Relaxed structures: Fm-3m Ir(100) on Fd-3m C(110)

6 cells of Ir(100) on 5 of C(110), with [01-3] along [1-11]; the film is strained by +3.8% and −2.1% in the plane and −0.4% along its normal. The learned potential PET-MAD placed the film on the substrate, for up to three pairs of terminations. DFT then relaxed up to 6 Å on each side of the interface, with the rest of the substrate held and the rest of the film rigid, and the same atoms of each slab alone.

The interface (C110H10Ir42), relaxed in r2SCAN+rVV10:
162
Lattice="-5.0329 3.5588 0 -2.5165 -7.1176 0 0 0 40.32" pbc="T T F"
H -2.518 -5.921 6.838
H -6.292 -3.867 6.839
H -3.775 -3.867 6.839
H -5.034 -2.362 6.838
H -2.518 -2.362 6.838
H -6.292 -0.309 6.839
H -3.775 -0.309 6.839
H -1.259 -0.309 6.839
H -5.034 1.197 6.838
H -2.518 1.197 6.838
C -5.033 -5.32 7.75
C -2.517 -5.32 7.75
C -3.775 -4.467 7.75
C -5.033 -1.761 7.75
C -2.517 -1.761 7.75
C -6.291 -0.909 7.75
C -3.775 -0.909 7.75
C -1.258 -0.909 7.75
C -5.033 1.797 7.75
C -3.775 2.65 7.75
C -2.517 -6.232 8.979
C -6.292 -3.556 8.978
C -3.775 -3.556 8.978
C -1.259 -3.556 8.978
C -5.033 -2.673 8.979
C -2.517 -2.673 8.979
C -3.775 0.003 8.978
C -1.259 0.003 8.978
C -5.033 0.886 8.979
C -2.517 0.886 8.979
C -2.516 -5.339 10.234
C -3.775 -4.449 10.234
C -5.033 -1.78 10.234
C -2.516 -1.78 10.234
C -6.292 -0.89 10.234
C -3.775 -0.89 10.234
C -1.259 -0.89 10.234
C -5.033 1.778 10.234
C -2.516 1.778 10.234
C -3.775 2.669 10.234
C -2.517 -6.228 11.489
C -6.291 -3.559 11.489
C -3.775 -3.559 11.489
C -1.258 -3.559 11.489
C -5.033 -2.669 11.489
C -2.517 -2.669 11.489
C -3.775 0 11.489
C -1.258 0 11.489
C -5.033 0.89 11.489
C -2.517 0.89 11.489
C -2.517 -5.338 12.747
C -3.775 -4.448 12.747
C -5.033 -1.779 12.747
C -2.517 -1.779 12.747
C -6.291 -0.89 12.747
C -3.775 -0.89 12.747
C -1.258 -0.89 12.747
C -5.033 1.779 12.747
C -2.517 1.779 12.747
C -3.775 2.669 12.747
C -2.517 -6.228 14.005
C -6.291 -3.559 14.005
C -3.775 -3.559 14.005
C -1.258 -3.559 14.005
C -5.033 -2.669 14.005
C -2.517 -2.669 14.005
C -3.775 0 14.005
C -1.258 0 14.005
C -5.033 0.89 14.005
C -2.517 0.89 14.005
C -2.517 -5.338 15.263
C -3.775 -4.448 15.263
C -5.033 -1.779 15.263
C -2.517 -1.779 15.263
C -6.291 -0.89 15.263
C -3.775 -0.89 15.263
C -1.258 -0.89 15.263
C -5.033 1.779 15.263
C -2.517 1.779 15.263
C -3.775 2.669 15.263
C -2.517 -6.228 16.522
C -6.291 -3.559 16.522
C -3.775 -3.559 16.522
C -1.258 -3.559 16.522
C -5.033 -2.669 16.522
C -2.517 -2.669 16.522
C -3.775 0 16.522
C -1.258 0 16.522
C -5.033 0.89 16.522
C -2.517 0.89 16.522
C -2.518 -5.331 17.782
C -3.775 -4.446 17.777
C -5.035 -1.774 17.771
C -2.513 -1.78 17.782
C -6.291 -0.889 17.784
C -3.773 -0.895 17.776
C -1.256 -0.895 17.781
C -5.035 1.774 17.781
C -2.518 1.781 17.78
C -3.78 2.667 17.782
C -6.288 -3.53 19.041
C -3.784 -3.511 19.023
C -5.032 -2.664 19.012
C -3.774 -0.012 19.034
C -1.251 0.018 19.043
C -5.019 0.84 19.049
C -2.519 0.861 19.039
C -2.53 -6.232 19.05
C -1.259 -3.562 19.073
C -2.511 -2.672 19.063
C -5.026 -5.319 20.22
C -2.585 -5.268 20.238
C -3.831 -4.447 20.189
C -1.207 -0.952 20.204
C -4.994 1.826 20.171
C -3.756 2.654 20.241
C -5.027 -1.806 20.265
C -2.5 -1.72 20.261
C -6.305 -0.975 20.263
C -3.776 -0.9 20.277
Ir -4.943 -3.152 21.947
Ir -3.771 -5.63 22.036
Ir -3.843 0.244 22.09
Ir -5.138 2.685 22.062
Ir -2.522 -2.09 22.281
Ir -6.288 -0.814 22.291
Ir -3.155 2.11 23.945
Ir -3.208 -3.861 24.025
Ir -6.938 -2.679 23.981
Ir -4.42 -1.471 24.02
Ir -1.869 -0.229 23.986
Ir -5.62 0.933 24.045
Ir -3.779 -5.617 25.92
Ir -5.053 -3.248 25.915
Ir -2.53 -2.055 25.902
Ir -6.304 -0.867 25.911
Ir -3.772 0.326 25.916
Ir -5.046 2.701 25.921
Ir -3.158 -3.832 27.821
Ir -6.932 -2.646 27.821
Ir -4.416 -1.459 27.821
Ir -1.899 -0.273 27.821
Ir -5.674 0.913 27.821
Ir -3.158 2.099 27.821
Ir -3.784 -5.612 29.742
Ir -5.043 -3.24 29.742
Ir -2.526 -2.053 29.742
Ir -6.301 -0.867 29.742
Ir -3.784 0.319 29.742
Ir -5.043 2.692 29.742
Ir -3.154 -3.833 31.66
Ir -6.928 -2.647 31.66
Ir -4.412 -1.461 31.66
Ir -1.895 -0.275 31.66
Ir -5.67 0.912 31.66
Ir -3.154 2.098 31.66
Ir -3.778 -5.615 33.47
Ir -5.037 -3.242 33.47
Ir -2.52 -2.056 33.47
Ir -6.295 -0.87 33.47
Ir -3.778 0.317 33.47
Ir -5.037 2.689 33.47

The strained slab of Fm-3m Ir(100) alone (Ir42), relaxed in r2SCAN+rVV10:
42
Lattice="-5.0329 3.5588 0 -2.5165 -7.1176 0 0 0 25.6" pbc="T T F"
Ir -3.78 -5.638 7.171
Ir -5.038 -3.265 7.171
Ir -2.522 -2.079 7.171
Ir -6.296 -0.893 7.171
Ir -3.779 0.294 7.171
Ir -5.038 2.666 7.171
Ir -3.15 -3.858 8.97
Ir -6.925 -2.672 8.97
Ir -4.409 -1.486 8.97
Ir -1.892 -0.3 8.97
Ir -5.667 0.887 8.97
Ir -3.151 2.073 8.97
Ir -3.78 -5.638 10.902
Ir -5.038 -3.265 10.902
Ir -2.522 -2.079 10.902
Ir -6.296 -0.892 10.902
Ir -3.78 0.294 10.902
Ir -5.038 2.666 10.902
Ir -3.152 -3.858 12.799
Ir -6.927 -2.671 12.799
Ir -4.41 -1.485 12.799
Ir -1.894 -0.299 12.799
Ir -5.669 0.887 12.799
Ir -3.152 2.074 12.799
Ir -3.779 -5.638 14.72
Ir -5.037 -3.265 14.72
Ir -2.521 -2.079 14.72
Ir -6.295 -0.893 14.72
Ir -3.779 0.293 14.72
Ir -5.037 2.666 14.72
Ir -3.148 -3.859 16.639
Ir -6.923 -2.673 16.639
Ir -4.406 -1.487 16.639
Ir -1.89 -0.3 16.639
Ir -5.664 0.886 16.639
Ir -3.148 2.072 16.639
Ir -3.773 -5.64 18.448
Ir -5.031 -3.268 18.448
Ir -2.514 -2.082 18.448
Ir -6.289 -0.895 18.448
Ir -3.773 0.291 18.448
Ir -5.031 2.663 18.448
